Relaxed point defects in SiC2Be2 (P42/nmc)

Each is one defect in a periodic cell, named by the atoms that it adds and removes. Nearby atoms may have rearranged, and its site needn't be the most stable one. Unless it was free, the lattice is the bulk crystal's, which may come from another functional.

One Si vacancy (Be40C40Si19, charge -3, atomic moments summing to 0.6 μB), loosely relaxed in r2SCAN:
99
Lattice="3.0467 9.1402 0 9.1402 -3.0467 0 3.0467 3.0467 -8.8338" pbc="T T T"
Si 12.194 2.989 -8.793
Si 12.187 6.094 -8.823
Si 6.078 9.19 -8.783
C 9.139 1.53 -7.694
C 6.104 4.564 -7.709
C 9.153 4.572 -7.696
C 12.19 4.596 -7.698
C 6.084 7.576 -7.71
C 9.133 7.605 -7.697
C 12.171 7.611 -7.687
C 9.142 10.65 -7.706
C 12.191 1.668 -7.582
C 6.079 10.514 -7.583
Be 10.689 1.485 -6.896
Be 4.555 4.529 -6.896
Be 13.726 7.63 -6.872
Be 7.585 10.666 -6.901
Be 7.615 1.535 -6.849
Be 3.047 3.041 -6.782
Be 7.618 4.58 -6.843
Be 10.68 4.557 -6.809
Be 4.569 7.615 -6.805
Be 7.598 7.631 -6.836
Be 10.658 7.62 -6.817
Be 6.09 3.038 -6.463
Be 9.14 -0.003 -6.435
Be 9.153 3.037 -6.412
Be 12.195 3.028 -6.38
Be 6.079 6.106 -6.418
Be 9.142 6.086 -6.417
Be 12.193 6.095 -6.401
Be 9.135 9.143 -6.423
Be 6.084 9.181 -6.386
C 10.665 0.005 -5.587
C 7.609 3.027 -5.573
C 4.57 3.059 -5.613
C 7.616 6.072 -5.566
C 10.665 9.129 -5.552
C 10.655 3.095 -5.507
C 4.576 6.138 -5.501
C 10.662 6.099 -5.535
C 4.552 9.113 -5.498
C 7.634 9.105 -5.542
Si 4.571 1.536 -4.475
Si 4.549 4.569 -4.454
Si 1.536 1.528 -4.426
Si 7.623 1.509 -4.425
Si 10.671 1.522 -4.449
Si 7.596 4.55 -4.433
Si 10.652 4.598 -4.365
Si 4.565 7.64 -4.356
Si 7.629 7.606 -4.426
Si 10.678 7.607 -4.386
C 3.092 1.547 -3.331
C 6.101 1.524 -3.303
C 9.146 1.513 -3.286
C 3.041 4.58 -3.282
C 6.073 4.562 -3.298
C 9.086 4.556 -3.306
C 6.131 7.602 -3.294
C 9.128 7.622 -3.312
C 9.153 -1.537 -3.245
C 12.172 4.59 -3.205
Be 6.085 -0.01 -2.422
Be 9.14 -0.007 -2.368
Be 3.046 3.041 -2.417
Be 6.094 3.043 -2.427
Be 9.148 3.052 -2.41
Be 6.094 6.092 -2.412
Be 9.166 6.096 -2.419
Be 6.073 9.149 -2.44
Be 3.039 6.092 -2.348
Be 7.619 -1.552 -1.984
Be 1.514 1.494 -2.014
Be 4.571 1.51 -2.033
Be 7.62 1.519 -2.011
Be 10.66 1.516 -2.025
Be 4.573 4.568 -2.027
Be 7.634 4.583 -2.009
Be 12.19 6.101 -1.959
Be 4.547 7.631 -1.956
Be 7.609 7.617 -2.006
Be 10.696 4.589 -1.949
C 4.719 9.148 -1.252
C 1.533 3.041 -1.153
C 10.518 6.095 -1.235
C 4.612 -0.001 -1.132
C 7.626 0.003 -1.143
C 4.576 3.038 -1.149
C 7.612 3.047 -1.145
C 10.644 3.034 -1.14
C 4.557 6.079 -1.135
C 7.584 6.091 -1.124
Si 3.004 -0.007 -0.049
Si 6.112 -0.003 -0.007
Si 3.043 3.035 -0.005
Si 6.096 3.046 -0.005
Si 6.081 6.093 -0.007
Si 9.19 6.085 -0.031

One interstitial C atom (Be40C41Si20, charge +2), loosely relaxed in r2SCAN:
101
Lattice="3.0467 9.1402 0 9.1402 -3.0467 0 3.0467 3.0467 -8.8338" pbc="T T T"
Si 6.099 3.016 -8.822
Si 9.13 3.074 -8.829
Si 6.094 6.044 -8.823
Si 12.19 9.193 -8.83
C 12.221 0.906 -7.683
C 9.175 1.557 -7.698
C 12.156 2.14 -7.711
C 6.058 4.535 -7.692
C 9.123 4.589 -7.704
C 12.18 4.778 -7.678
C 6.091 7.537 -7.684
C 9.138 7.616 -7.696
C 12.19 7.697 -7.69
C 6.101 10.453 -7.671
C 9.154 10.642 -7.696
Be 10.627 4.695 -6.852
Be 7.637 1.524 -6.833
Be 7.597 4.57 -6.825
Be 13.698 7.541 -6.842
Be 7.62 7.591 -6.823
Be 10.659 7.644 -6.829
Be 4.582 7.698 -6.845
Be 7.652 10.54 -6.842
Be 10.626 1.546 -6.716
Be 4.61 4.567 -6.706
Be 9.149 -0.023 -6.429
Be 6.097 3.009 -6.429
Be 9.136 3.081 -6.435
Be 12.169 3.31 -6.366
Be 6.087 6.113 -6.424
Be 9.12 6.118 -6.415
Be 12.172 6.132 -6.414
Be 6.107 9.102 -6.406
Be 9.158 9.114 -6.411
Be 3.066 2.782 -6.34
C 10.677 0.001 -5.559
C 7.619 3.045 -5.561
C 10.653 3.062 -5.558
C 4.56 6.086 -5.56
C 10.649 6.112 -5.551
C 10.676 9.139 -5.554
C 4.582 3.03 -5.537
C 7.606 6.088 -5.546
C 4.569 9.141 -5.548
C 7.628 9.121 -5.539
Si 4.577 1.493 -4.397
Si 7.624 1.523 -4.437
Si 10.676 1.53 -4.406
Si 4.56 4.567 -4.387
Si 7.608 4.559 -4.422
Si 10.65 4.586 -4.425
Si 4.57 7.618 -4.42
Si 7.615 7.599 -4.407
Si 10.652 7.626 -4.412
Si 4.579 10.651 -4.402
C 9.145 -1.522 -3.287
C 3.043 1.52 -3.265
C 6.106 1.528 -3.28
C 9.148 1.529 -3.298
C 3.039 4.577 -3.27
C 6.087 4.57 -3.283
C 9.141 4.569 -3.285
C 12.185 4.571 -3.299
C 6.083 7.612 -3.277
C 9.146 7.616 -3.262
Be 9.141 0.001 -2.47
Be 12.185 6.093 -2.464
Be 6.081 0.004 -2.42
Be 9.132 3.044 -2.419
Be 3.051 3.05 -2.41
Be 6.077 3.054 -2.417
Be 3.054 6.108 -2.408
Be 6.099 6.087 -2.417
Be 9.132 6.087 -2.416
Be 6.093 9.131 -2.412
Be 7.663 -1.519 -1.974
Be 1.47 1.518 -1.963
Be 4.555 1.522 -1.985
Be 10.676 1.546 -2.039
Be 7.6 1.562 -2.047
Be 4.575 4.562 -1.99
Be 7.618 4.58 -2.009
Be 10.656 4.554 -2.047
Be 4.593 7.586 -2.031
Be 7.629 7.618 -1.99
C 4.566 0.001 -1.13
C 7.627 0.042 -1.138
C 4.559 3.038 -1.132
C 1.505 3.071 -1.129
C 7.618 3.07 -1.14
C 10.664 3.051 -1.136
C 4.569 6.073 -1.134
C 7.626 6.101 -1.135
C 10.685 6.069 -1.13
C 4.56 9.1 -1.126
Si 9.137 0.435 -0.125
Si 3.054 8.713 -0.113
Si 6.088 3.059 -0.003
Si 9.136 3.199 -0.007
Si 3.054 5.942 -0.001
Si 6.104 6.084 -0.002

One interstitial C atom (Be40C41Si20, charge +4), loosely relaxed in r2SCAN:
101
Lattice="3.0467 9.1402 0 9.1402 -3.0467 0 3.0467 3.0467 -8.8338" pbc="T T T"
Si 11.948 0.191 -8.831
Si 9.194 3.056 -8.821
Si 12.192 3.105 -8.825
Si 6.328 3.233 -8.814
Si 6.109 6.125 -8.825
Si 9.152 6.082 -8.831
Si 12.128 9.145 -8.832
C 7.614 11.117 -8.489
C 6.304 10.739 -7.887
C 8.925 10.748 -7.881
C 9.066 1.531 -7.705
C 12.129 1.577 -7.663
C 6.117 4.621 -7.651
C 9.147 4.577 -7.691
C 12.189 4.596 -7.696
C 6.102 7.638 -7.688
C 9.164 7.625 -7.684
C 12.253 7.634 -7.708
Be 4.551 4.67 -6.857
Be 4.564 7.619 -6.852
Be 7.585 1.56 -6.751
Be 10.599 1.59 -6.798
Be 7.648 4.63 -6.803
Be 10.668 4.597 -6.833
Be 7.631 7.563 -6.848
Be 10.709 7.607 -6.839
Be 13.737 7.651 -6.763
Be 4.578 1.545 -6.554
Be 9.137 0.013 -6.431
Be 9.121 3.093 -6.411
Be 12.155 3.093 -6.402
Be 6.105 6.114 -6.389
Be 9.167 6.104 -6.399
Be 12.208 6.095 -6.431
Be 6.128 9.049 -6.407
Be 9.13 9.023 -6.376
Be 3.051 3.199 -6.344
Be 6.066 3.204 -6.326
C 7.609 0.028 -5.565
C 10.663 -0.014 -5.567
C 7.599 3.045 -5.565
C 4.563 6.1 -5.568
C 10.688 6.107 -5.551
C 4.602 9.174 -5.586
C 4.554 3.043 -5.516
C 10.646 3.058 -5.544
C 7.629 6.119 -5.547
C 7.621 9.171 -5.535
Si 1.525 1.52 -4.409
Si 7.616 1.534 -4.395
Si 10.655 1.528 -4.413
Si 4.564 4.588 -4.404
Si 7.616 4.579 -4.41
Si 10.649 4.575 -4.422
Si 4.577 7.636 -4.444
Si 7.631 7.625 -4.407
Si 10.656 7.617 -4.422
Si 4.572 1.532 -4.335
C 9.161 -1.531 -3.254
C 6.101 1.541 -3.259
C 9.142 1.51 -3.277
C 3.031 4.554 -3.292
C 6.104 4.575 -3.297
C 9.136 4.574 -3.276
C 12.209 4.574 -3.283
C 6.081 7.628 -3.273
C 9.14 7.639 -3.274
C 3.018 1.507 -3.23
Be 3.035 6.076 -2.464
Be 6.097 6.086 -2.454
Be 12.028 6.079 -2.493
Be 6.231 9.125 -2.453
Be 6.102 0.026 -2.409
Be 9.13 -0.004 -2.398
Be 3.037 3.043 -2.395
Be 9.126 3.037 -2.425
Be 6.133 3.068 -2.412
Be 9.134 6.104 -2.437
Be 4.565 7.571 -2.074
Be 7.57 -1.483 -2.018
Be 1.524 1.506 -2.01
Be 7.623 1.532 -1.979
Be 10.657 1.502 -2.022
Be 4.633 1.566 -1.976
Be 4.574 4.534 -2.043
Be 10.625 4.546 -1.996
Be 7.627 4.573 -2.006
Be 7.645 7.607 -1.991
C 4.628 0.024 -1.166
C 4.565 6.039 -1.192
C 10.6 6.118 -1.182
C 7.634 0.008 -1.122
C 1.532 3.005 -1.107
C 10.664 3.03 -1.14
C 4.573 3.052 -1.113
C 7.621 3.059 -1.129
C 7.595 6.098 -1.137
C 4.574 8.99 -0.806
Si 3.043 5.985 -0.09
Si 6.082 5.973 -0.08
Si 9.144 3.061 -0.002

One interstitial C atom (Be40C41Si20, charge -2), loosely relaxed in r2SCAN:
101
Lattice="3.0467 9.1402 0 9.1402 -3.0467 0 3.0467 3.0467 -8.8338" pbc="T T T"
Si 12.226 9.188 -8.826
C 9.165 1.562 -7.697
C 12.202 1.775 -7.709
C 6.091 4.49 -7.694
C 9.152 4.588 -7.697
C 12.206 4.678 -7.696
C 6.104 7.399 -7.712
C 9.152 7.614 -7.698
C 12.231 7.663 -7.701
C 6.11 9.942 -7.72
C 9.131 10.636 -7.704
C 6.111 11.352 -7.604
Be 13.835 7.473 -7.021
Be 7.527 10.52 -7.018
Be 7.623 7.552 -6.858
Be 7.626 1.508 -6.849
Be 10.702 1.532 -6.836
Be 4.558 4.534 -6.838
Be 7.621 4.525 -6.831
Be 10.683 4.605 -6.82
Be 4.59 7.589 -6.849
Be 10.693 7.638 -6.847
Be 9.201 -0.01 -6.403
Be 6.064 3.022 -6.411
Be 9.164 3.042 -6.42
Be 12.204 3.064 -6.414
Be 6.095 6.065 -6.427
Be 9.151 6.09 -6.418
Be 12.22 6.109 -6.412
Be 9.134 9.134 -6.41
Be 6.114 9.004 -6.347
Be 3.06 3.093 -6.211
C 7.631 3.046 -5.564
C 10.678 6.125 -5.555
C 10.681 9.151 -5.574
C 10.646 0.134 -5.452
C 10.676 3.117 -5.533
C 4.584 6.145 -5.521
C 7.632 6.087 -5.544
C 7.646 9.127 -5.494
C 4.573 9.154 -5.496
C 4.616 3.163 -5.448
Si 10.677 -1.46 -4.451
Si 7.627 1.531 -4.428
Si 4.579 1.574 -4.446
Si 10.665 1.608 -4.386
Si 4.597 4.644 -4.385
Si 7.631 4.573 -4.413
Si 10.673 4.614 -4.398
Si 7.632 7.629 -4.397
Si 10.674 7.642 -4.429
Si 4.587 7.656 -4.389
C 9.144 -1.49 -3.299
C 6.111 1.545 -3.295
C 3.064 1.566 -3.296
C 9.121 1.56 -3.274
C 3.063 4.621 -3.266
C 6.14 4.594 -3.263
C 9.153 4.602 -3.275
C 12.194 4.606 -3.26
C 6.115 7.636 -3.256
C 9.163 7.64 -3.282
Be 6.106 0.031 -2.429
Be 9.138 0.02 -2.427
Be 3.063 3.087 -2.43
Be 6.13 3.059 -2.428
Be 9.175 3.068 -2.416
Be 3.058 6.126 -2.44
Be 6.093 6.101 -2.408
Be 9.18 6.127 -2.407
Be 12.205 6.129 -2.42
Be 6.089 9.18 -2.431
Be 10.667 1.531 -2.052
Be 1.551 1.56 -2.07
Be 7.612 -1.471 -2.041
Be 4.588 1.532 -2.036
Be 7.647 1.574 -2.018
Be 4.616 4.556 -2.04
Be 7.64 4.613 -1.998
Be 10.73 4.601 -1.969
Be 4.557 7.631 -1.968
Be 7.615 7.635 -1.988
C 1.544 0.051 -1.181
C 10.649 3.028 -1.202
C 1.534 3.065 -1.168
C 4.616 6.052 -1.195
C 10.669 6.164 -1.168
C 4.582 0.014 -1.134
C 7.627 0.058 -1.149
C 4.587 3.03 -1.148
C 7.632 3.087 -1.128
C 7.643 6.12 -1.113
Si 3.061 5.754 -0.131
Si 9.154 -2.716 -0.041
Si 3.033 -0.038 -0.003
Si 6.111 0.03 -0.007
Si 9.159 0.156 -0.007
Si 3.05 2.917 -0.009
Si 6.111 3.059 -0.007
Si 9.179 3.117 -0.001
Si 6.096 6.086 0.001

One interstitial C atom (Be40C41Si20, charge +1, atomic moments summing to 0.7 μB), loosely relaxed in r2SCAN:
101
Lattice="3.0467 9.1402 0 9.1402 -3.0467 0 3.0467 3.0467 -8.8338" pbc="T T T"
Si 6.094 3.024 -8.824
Si 9.143 3.073 -8.826
Si 6.087 6.041 -8.826
Si 6.098 9.006 -8.831
Si 12.198 9.191 -8.826
C 12.204 0.882 -7.68
C 6.105 1.505 -7.697
C 9.18 1.555 -7.69
C 12.167 2.164 -7.69
C 6.053 4.537 -7.687
C 9.128 4.589 -7.701
C 12.182 4.763 -7.691
C 6.09 7.539 -7.692
C 9.14 7.617 -7.697
C 12.192 7.694 -7.69
C 6.101 10.471 -7.685
Be 7.636 1.529 -6.834
Be 7.598 4.568 -6.83
Be 10.64 4.674 -6.85
Be 7.618 7.592 -6.827
Be 10.663 7.645 -6.828
Be 13.706 7.557 -6.839
Be 4.577 7.68 -6.847
Be 7.64 10.566 -6.84
Be 10.666 1.546 -6.733
Be 4.572 4.565 -6.725
Be 9.153 -0.013 -6.422
Be 6.088 3.018 -6.424
Be 9.141 3.075 -6.427
Be 6.083 6.105 -6.426
Be 9.127 6.111 -6.416
Be 12.178 6.127 -6.421
Be 6.104 9.109 -6.417
Be 9.152 9.121 -6.413
Be 3.054 2.836 -6.338
Be 12.169 3.264 -6.35
C 7.615 3.047 -5.564
C 7.61 6.088 -5.552
C 10.655 6.111 -5.553
C 4.573 9.141 -5.55
C 10.671 9.14 -5.553
C 10.661 -0.012 -5.528
C 4.584 3.023 -5.523
C 10.644 3.074 -5.534
C 4.573 6.1 -5.542
C 7.625 9.123 -5.543
Si 4.575 1.503 -4.396
Si 7.616 1.525 -4.436
Si 10.666 1.531 -4.406
Si 4.563 4.57 -4.394
Si 7.612 4.561 -4.425
Si 10.646 4.586 -4.418
Si 4.571 7.621 -4.417
Si 7.62 7.601 -4.411
Si 10.652 7.621 -4.412
Si 4.574 10.651 -4.397
C 9.138 -1.525 -3.281
C 3.043 1.516 -3.262
C 6.101 1.527 -3.281
C 9.138 1.526 -3.296
C 3.044 4.578 -3.278
C 6.093 4.568 -3.284
C 9.134 4.568 -3.282
C 12.184 4.573 -3.296
C 6.093 7.608 -3.284
C 9.146 7.618 -3.264
Be 9.139 -0.002 -2.463
Be 12.184 6.093 -2.459
Be 6.096 0.009 -2.415
Be 9.129 3.039 -2.42
Be 3.038 3.054 -2.415
Be 6.079 3.052 -2.419
Be 3.053 6.108 -2.415
Be 6.102 6.085 -2.419
Be 9.143 6.086 -2.415
Be 6.084 9.124 -2.412
Be 7.662 -1.52 -1.967
Be 1.48 1.514 -1.961
Be 4.554 1.518 -1.987
Be 10.681 1.542 -2.039
Be 7.595 1.556 -2.041
Be 4.572 4.559 -1.996
Be 7.619 4.584 -2.007
Be 10.648 4.553 -2.043
Be 4.599 7.584 -2.037
Be 7.633 7.622 -1.992
C 7.612 0.047 -1.151
C 1.524 3.075 -1.153
C 4.581 9.087 -1.151
C 4.57 -0.001 -1.122
C 4.561 3.036 -1.131
C 10.663 3.046 -1.14
C 7.618 3.072 -1.138
C 4.569 6.069 -1.137
C 7.625 6.105 -1.13
C 10.666 6.061 -1.148
Si 9.14 0.375 -0.122
Si 3.058 8.768 -0.117
Si 6.088 3.058 -0.002
Si 9.139 3.186 -0.001
Si 6.1 6.085 0

One interstitial C atom (Be40C41Si20, charge +3, atomic moments summing to 0.6 μB), loosely relaxed in r2SCAN:
101
Lattice="3.0467 9.1402 0 9.1402 -3.0467 0 3.0467 3.0467 -8.8338" pbc="T T T"
Si 11.99 0.185 -8.832
Si 9.184 3.057 -8.823
Si 12.191 3.108 -8.825
Si 6.29 3.223 -8.818
Si 6.105 6.132 -8.825
Si 9.152 6.086 -8.831
C 7.615 11.171 -8.42
C 6.268 10.73 -7.862
C 8.962 10.725 -7.861
C 9.071 1.532 -7.705
C 12.137 1.579 -7.666
C 6.114 4.62 -7.655
C 9.147 4.575 -7.693
C 12.189 4.599 -7.695
C 6.101 7.639 -7.691
C 9.162 7.622 -7.691
C 12.252 7.635 -7.707
Be 4.553 4.647 -6.859
Be 7.63 7.566 -6.853
Be 7.565 1.571 -6.777
Be 10.604 1.589 -6.802
Be 7.647 4.626 -6.806
Be 10.669 4.595 -6.832
Be 4.566 7.62 -6.847
Be 10.705 7.612 -6.839
Be 13.757 7.663 -6.78
Be 4.576 1.556 -6.569
Be 9.135 0.018 -6.428
Be 9.121 3.087 -6.413
Be 12.162 3.08 -6.406
Be 3.041 3.177 -6.351
Be 6.102 6.104 -6.397
Be 9.167 6.105 -6.407
Be 12.21 6.104 -6.43
Be 9.128 9.041 -6.396
Be 6.125 9.058 -6.415
Be 6.077 3.182 -6.334
C 10.66 -0.006 -5.556
C 7.603 3.05 -5.557
C 4.566 6.099 -5.563
C 7.631 6.115 -5.552
C 10.686 6.108 -5.552
C 4.601 9.173 -5.581
C 10.652 9.164 -5.568
C 4.555 3.043 -5.52
C 10.647 3.053 -5.549
C 7.62 9.172 -5.54
Si 1.522 1.523 -4.403
Si 7.616 1.531 -4.401
Si 10.652 1.526 -4.412
Si 4.562 4.583 -4.405
Si 7.62 4.578 -4.41
Si 10.655 4.57 -4.425
Si 4.577 7.63 -4.441
Si 7.627 7.623 -4.413
Si 10.656 7.617 -4.421
Si 4.566 1.528 -4.339
C 9.159 -1.537 -3.251
C 6.098 1.537 -3.262
C 9.136 1.512 -3.277
C 3.032 4.555 -3.288
C 6.101 4.573 -3.296
C 9.143 4.574 -3.28
C 12.198 4.57 -3.292
C 6.093 7.619 -3.284
C 9.139 7.636 -3.276
C 3.017 1.501 -3.225
Be 3.036 6.079 -2.458
Be 6.097 6.085 -2.451
Be 12.058 6.068 -2.477
Be 6.102 0.022 -2.41
Be 9.136 -0.006 -2.402
Be 3.032 3.041 -2.397
Be 9.134 3.038 -2.426
Be 6.123 3.064 -2.414
Be 9.131 6.101 -2.432
Be 6.198 9.109 -2.438
Be 4.565 7.584 -2.062
Be 7.583 -1.49 -2.019
Be 1.526 1.494 -1.963
Be 7.626 1.532 -1.985
Be 10.658 1.508 -2.016
Be 4.617 1.557 -1.976
Be 4.572 4.543 -2.032
Be 7.629 4.569 -2.01
Be 10.63 4.553 -1.999
Be 7.639 7.608 -1.996
C 4.617 0.02 -1.157
C 4.566 6.051 -1.182
C 10.614 6.118 -1.17
C 7.631 0.007 -1.125
C 1.529 3.02 -1.108
C 10.658 3.034 -1.148
C 4.572 3.051 -1.116
C 7.62 3.057 -1.13
C 7.608 6.091 -1.148
C 4.576 8.986 -0.872
Si 3.037 6.021 -0.076
Si 6.093 6.005 -0.069
Si 9.145 3.065 -0.004
Si 9.091 6.099 0

One interstitial C atom (Be40C41Si20, charge -1, atomic moments summing to 0.5 μB), loosely relaxed in r2SCAN:
101
Lattice="3.0467 9.1402 0 9.1402 -3.0467 0 3.0467 3.0467 -8.8338" pbc="T T T"
Si 12.227 6.159 -8.83
Si 9.147 9.134 -8.831
Si 12.222 9.182 -8.83
C 9.154 1.56 -7.701
C 12.2 1.752 -7.702
C 6.099 4.499 -7.697
C 9.154 4.587 -7.698
C 12.21 4.669 -7.692
C 6.109 7.417 -7.703
C 9.155 7.615 -7.698
C 12.243 7.665 -7.692
C 6.104 9.991 -7.683
C 9.116 10.646 -7.697
C 6.11 11.362 -7.665
Be 13.817 7.627 -6.873
Be 7.551 10.651 -6.862
Be 7.617 1.524 -6.844
Be 10.679 1.596 -6.844
Be 7.626 4.547 -6.83
Be 4.577 4.601 -6.84
Be 10.683 4.619 -6.825
Be 4.591 7.595 -6.835
Be 7.629 7.562 -6.844
Be 10.695 7.645 -6.846
Be 9.175 0.017 -6.418
Be 6.085 3.046 -6.426
Be 9.154 3.062 -6.42
Be 12.201 3.083 -6.421
Be 6.107 6.08 -6.424
Be 9.155 6.096 -6.417
Be 12.225 6.114 -6.414
Be 9.131 9.14 -6.418
Be 3.049 3.191 -6.314
Be 6.102 9.019 -6.33
C 7.63 3.048 -5.561
C 10.68 6.116 -5.558
C 10.674 9.153 -5.574
C 10.649 0.074 -5.497
C 4.605 3.101 -5.504
C 10.673 3.092 -5.544
C 4.586 6.117 -5.535
C 7.635 6.086 -5.544
C 4.567 9.127 -5.488
C 7.645 9.118 -5.5
Si 10.675 -1.493 -4.432
Si 4.58 1.546 -4.423
Si 7.628 1.527 -4.428
Si 10.666 1.565 -4.407
Si 4.591 4.599 -4.41
Si 7.63 4.569 -4.414
Si 10.671 4.598 -4.407
Si 4.586 7.627 -4.387
Si 7.633 7.618 -4.396
Si 10.673 7.636 -4.436
C 9.144 -1.499 -3.302
C 6.112 1.537 -3.291
C 9.137 1.545 -3.282
C 3.064 1.554 -3.293
C 3.062 4.598 -3.285
C 6.122 4.579 -3.277
C 9.153 4.59 -3.277
C 12.192 4.583 -3.266
C 6.113 7.62 -3.258
C 9.163 7.634 -3.284
Be 12.202 6.115 -2.45
Be 6.099 0.022 -2.427
Be 9.14 0.011 -2.424
Be 3.068 3.077 -2.425
Be 6.124 3.053 -2.424
Be 9.174 3.059 -2.415
Be 3.058 6.106 -2.442
Be 6.093 6.089 -2.409
Be 9.181 6.12 -2.413
Be 6.085 9.167 -2.431
Be 1.559 1.558 -2.063
Be 7.609 -1.477 -2.047
Be 4.586 1.525 -2.019
Be 10.663 1.524 -2.047
Be 7.643 1.562 -2.013
Be 4.618 4.552 -2.042
Be 7.649 4.599 -1.997
Be 10.733 4.59 -1.97
Be 4.554 7.622 -1.968
Be 7.615 7.625 -1.99
C 1.553 0.049 -1.191
C 10.662 3.026 -1.181
C 1.536 3.06 -1.16
C 4.61 6.051 -1.18
C 10.667 6.159 -1.175
C 4.582 0.005 -1.136
C 7.631 0.048 -1.147
C 4.587 3.031 -1.147
C 7.638 3.079 -1.128
C 7.64 6.11 -1.116
Si 9.164 -2.696 -0.102
Si 3.071 5.769 -0.111
Si 3.042 -0.035 -0.006
Si 6.109 0.028 -0.008
Si 9.159 0.15 -0.006
Si 3.058 2.928 -0.007
Si 6.113 3.057 -0.006

One interstitial Be atom (Be41C40Si20, charge +2), relaxed in r2SCAN:
101
Lattice="3.0467 9.1402 0 9.1402 -3.0467 0 3.0467 3.0467 -8.8338" pbc="T T T"
Si 6.188 2.941 -8.83
Si 9.141 3.039 -8.828
Si 12.098 3.139 -8.833
Be 4.57 4.563 -8.83
Si 9.163 6.085 -8.827
Si 6.194 6.176 -8.828
Si 6.096 9.135 -8.831
Si 9.139 9.111 -8.829
C 12.242 1.515 -7.758
C 6.038 4.559 -7.754
C 6.112 1.497 -7.681
C 9.161 1.517 -7.704
C 9.119 4.559 -7.703
C 12.169 4.584 -7.686
C 6.102 7.622 -7.68
C 9.142 7.602 -7.695
C 12.184 7.618 -7.698
C 6.086 10.644 -7.683
Be 7.642 1.502 -6.814
Be 10.69 1.518 -6.836
Be 7.59 4.563 -6.836
Be 10.64 4.582 -6.817
Be 4.563 7.637 -6.834
Be 7.631 7.625 -6.818
Be 10.664 7.611 -6.831
Be 13.698 7.596 -6.834
Be 7.623 10.635 -6.833
Be 4.57 4.562 -6.695
Be 9.149 -0.012 -6.42
Be 3.054 2.996 -6.397
Be 6.093 2.994 -6.389
Be 9.142 3.04 -6.416
Be 12.189 3.086 -6.391
Be 6.084 6.134 -6.384
Be 9.129 6.092 -6.415
Be 12.172 6.088 -6.417
Be 6.096 9.13 -6.411
Be 9.154 9.129 -6.411
C 10.673 -0.002 -5.562
C 7.616 3.043 -5.555
C 10.669 3.035 -5.556
C 7.607 6.085 -5.555
C 10.656 6.083 -5.552
C 4.567 9.123 -5.562
C 7.622 9.139 -5.552
C 4.571 3.046 -5.545
C 4.565 6.082 -5.541
C 10.672 9.132 -5.547
Si 4.576 1.515 -4.415
Si 7.615 1.514 -4.415
Si 10.659 1.516 -4.416
Si 4.569 4.564 -4.381
Si 7.617 4.563 -4.414
Si 10.656 4.563 -4.415
Si 4.564 7.612 -4.405
Si 7.616 7.611 -4.414
Si 10.657 7.602 -4.425
Si 13.71 7.604 -4.448
C 9.147 -1.532 -3.288
C 3.042 1.519 -3.286
C 6.089 1.522 -3.274
C 9.144 1.508 -3.273
C 3.037 4.559 -3.265
C 6.095 4.572 -3.272
C 9.139 4.551 -3.279
C 12.187 4.564 -3.27
C 6.089 7.621 -3.273
C 9.142 7.606 -3.277
Be 6.089 -0.007 -2.423
Be 9.086 -0.015 -2.446
Be 3.088 3.036 -2.433
Be 9.133 3.028 -2.413
Be 6.097 3.052 -2.413
Be 3.043 6.086 -2.408
Be 6.099 6.099 -2.412
Be 9.135 6.072 -2.423
Be 12.14 6.089 -2.443
Be 6.133 9.141 -2.439
Be 1.522 1.518 -2.131
Be 7.593 -1.536 -1.998
Be 4.594 1.521 -1.994
Be 7.602 1.529 -2.009
Be 10.667 1.489 -1.989
Be 10.645 4.539 -2.011
Be 4.59 4.586 -1.995
Be 7.616 4.562 -1.997
Be 4.57 7.636 -1.988
Be 7.634 7.598 -2.008
C 1.521 0.048 -1.073
C 4.584 -0.016 -1.147
C 7.604 0 -1.149
C 1.528 2.983 -1.069
C 7.622 3.039 -1.131
C 10.666 3.017 -1.123
C 4.589 3.054 -1.143
C 4.568 6.108 -1.123
C 7.607 6.085 -1.134
C 10.641 6.07 -1.149
Si 9.141 3.066 0
Si 12.087 5.995 -0.001
Si 9.116 6.088 0
